Relaxed point defects in InAs (F-43m)

Each is one defect in a periodic cell, named by the atoms that it adds and removes. Nearby atoms may have rearranged, and its site needn't be the most stable one. Unless it was free, the lattice is the bulk crystal's, which may come from another functional.

Ca in place of one In atom (As27CaIn26, charge -1), relaxed in r2SCAN+rVV10:
54
Lattice="9.1237 0 -9.1237 0 9.1237 -9.1237 9.1237 9.1237 0" pbc="T T T"
In 15.164 15.176 -18.21
As 10.615 10.651 -16.758
As 13.645 13.649 -16.731
As 16.599 16.597 -16.591
In 9.103 6.059 -15.162
In 12.137 9.191 -15.235
In 9.145 12.149 -15.24
In 15.201 12.175 -15.203
In 15.189 18.233 -15.18
As 10.645 7.621 -13.699
As 13.673 10.647 -13.697
As 7.595 10.659 -13.694
As 10.64 13.651 -13.721
As 16.726 13.661 -13.663
As 13.684 16.719 -13.686
In 6.084 6.082 -12.162
In 12.174 6.129 -12.158
In 9.12 9.14 -12.175
In 15.215 9.203 -12.153
In 12.169 12.176 -12.168
In 9.161 15.179 -12.202
In 12.189 18.233 -12.181
In 9.112 3.056 -12.143
As 10.784 16.597 -10.767
As 4.554 10.659 -10.654
As 16.712 10.711 -10.657
As 10.656 4.585 -10.649
As 7.601 7.614 -10.646
As 13.709 7.626 -10.635
As 10.645 10.651 -10.641
As 7.606 13.707 -10.64
As 13.71 13.66 -10.642
Ca 9.075 18.031 -9.172
In 12.13 3.025 -9.107
In 6.104 3.053 -9.13
In 3.089 6.059 -9.14
In 9.125 6.093 -9.121
In 6.073 9.141 -9.127
In 12.182 9.145 -9.112
In 9.131 12.188 -9.117
As 7.599 4.584 -7.588
As 4.553 7.621 -7.6
As 10.647 7.617 -7.6
As 7.607 10.652 -7.601
As 13.702 10.662 -7.588
As 10.653 13.704 -7.593
In 3.05 3.059 -6.072
In 6.092 6.129 -6.07
In 12.163 6.08 -6.082
In 9.135 9.145 -6.064
As 4.568 4.591 -4.556
As 7.613 7.628 -4.534
As 10.656 10.663 -4.543
In 6.088 3.062 -3.037

Ca in place of one In atom (As27CaIn26, charge +1), loosely relaxed in r2SCAN+rVV10:
54
Lattice="9.1237 0 -9.1237 0 9.1237 -9.1237 9.1237 9.1237 0" pbc="T T T"
As 10.452 10.402 -16.92
As 13.575 13.578 -16.714
As 16.336 16.576 -16.336
In 12.102 9.2 -15.269
In 15.179 12.171 -15.179
In 9.046 6.088 -15.038
As 10.657 13.574 -13.8
As 10.637 7.647 -13.663
As 13.682 10.592 -13.689
As 13.684 16.708 -13.686
As 7.616 10.744 -13.614
As 16.71 13.58 -13.577
In 12.19 12.169 -12.192
In 6.107 6.101 -12.139
In 12.154 6.128 -12.148
In 9.122 9.164 -12.14
In 15.263 9.204 -12.108
In 9.1 2.95 -12.038
As 11.037 16.575 -11.033
As 13.79 13.581 -10.661
As 10.645 4.557 -10.642
As 7.616 7.622 -10.63
As 13.664 7.65 -10.634
As 4.636 10.75 -10.624
As 10.633 10.707 -10.633
As 7.66 13.881 -10.588
As 16.903 10.425 -10.464
In 3.209 6.088 -9.195
In 12.032 2.941 -9.094
In 6.208 2.955 -9.149
In 9.127 6.078 -9.121
In 6.109 9.166 -9.123
In 12.146 9.17 -9.116
In 9.126 12.252 -9.118
Ca 9.102 17.305 -9.145
In 15.04 6.084 -9.047
As 10.59 13.885 -7.655
As 7.607 4.558 -7.601
As 4.588 7.648 -7.607
As 10.632 7.626 -7.614
As 7.616 10.706 -7.608
As 13.616 10.753 -7.615
In 9.148 2.936 -6.214
In 2.995 3.226 -6.128
In 6.102 6.128 -6.091
In 12.141 6.098 -6.107
In 9.133 9.168 -6.096
In 5.972 0.246 -5.974
As 4.564 4.636 -4.559
As 7.618 7.646 -4.577
As 10.638 10.749 -4.627
In 9.209 6.078 -3.207
In 3.158 0.247 -3.142
In 6.133 3.221 -2.991

Ca in place of one In atom (As27CaIn26, atomic moments summing to 0.6 μB), relaxed in r2SCAN+rVV10:
54
Lattice="9.1237 0 -9.1237 0 9.1237 -9.1237 9.1237 9.1237 0" pbc="T T T"
As 10.518 10.521 -16.857
As 13.605 13.614 -16.721
As 16.437 16.554 -16.433
In 12.12 9.207 -15.255
In 15.193 12.179 -15.193
In 9.087 6.067 -15.089
As 10.651 13.614 -13.767
As 10.643 7.644 -13.68
As 13.678 10.63 -13.693
As 7.609 10.709 -13.654
As 13.684 16.728 -13.686
As 16.715 13.621 -13.611
In 6.092 6.102 -12.152
In 12.162 6.131 -12.155
In 9.118 9.155 -12.157
In 12.178 12.178 -12.179
In 9.102 2.999 -12.083
In 15.241 9.214 -12.128
As 10.942 16.552 -10.928
As 13.758 13.62 -10.653
As 10.65 4.575 -10.649
As 7.61 7.62 -10.638
As 13.684 7.644 -10.638
As 4.597 10.71 -10.636
As 10.641 10.681 -10.639
As 7.63 13.789 -10.616
As 16.83 10.552 -10.537
In 3.16 6.064 -9.152
Ca 9.093 17.623 -9.154
In 6.161 3 -9.142
In 12.078 2.985 -9.102
In 9.125 6.083 -9.122
In 15.092 6.061 -9.081
In 6.094 9.155 -9.126
In 12.16 9.156 -9.113
In 9.129 12.215 -9.119
As 7.6 4.575 -7.596
As 4.573 7.641 -7.601
As 10.638 7.62 -7.608
As 7.611 10.681 -7.603
As 13.655 10.712 -7.606
As 10.623 13.788 -7.621
In 9.149 2.983 -6.171
In 3.022 3.141 -6.097
In 6.097 6.13 -6.08
In 12.156 6.098 -6.093
In 9.135 9.155 -6.082
In 6.012 0.134 -6.01
As 4.564 4.617 -4.559
As 7.612 7.643 -4.556
As 10.641 10.709 -4.585
In 9.172 6.06 -3.152
In 3.116 0.132 -3.106
In 6.108 3.144 -3.017
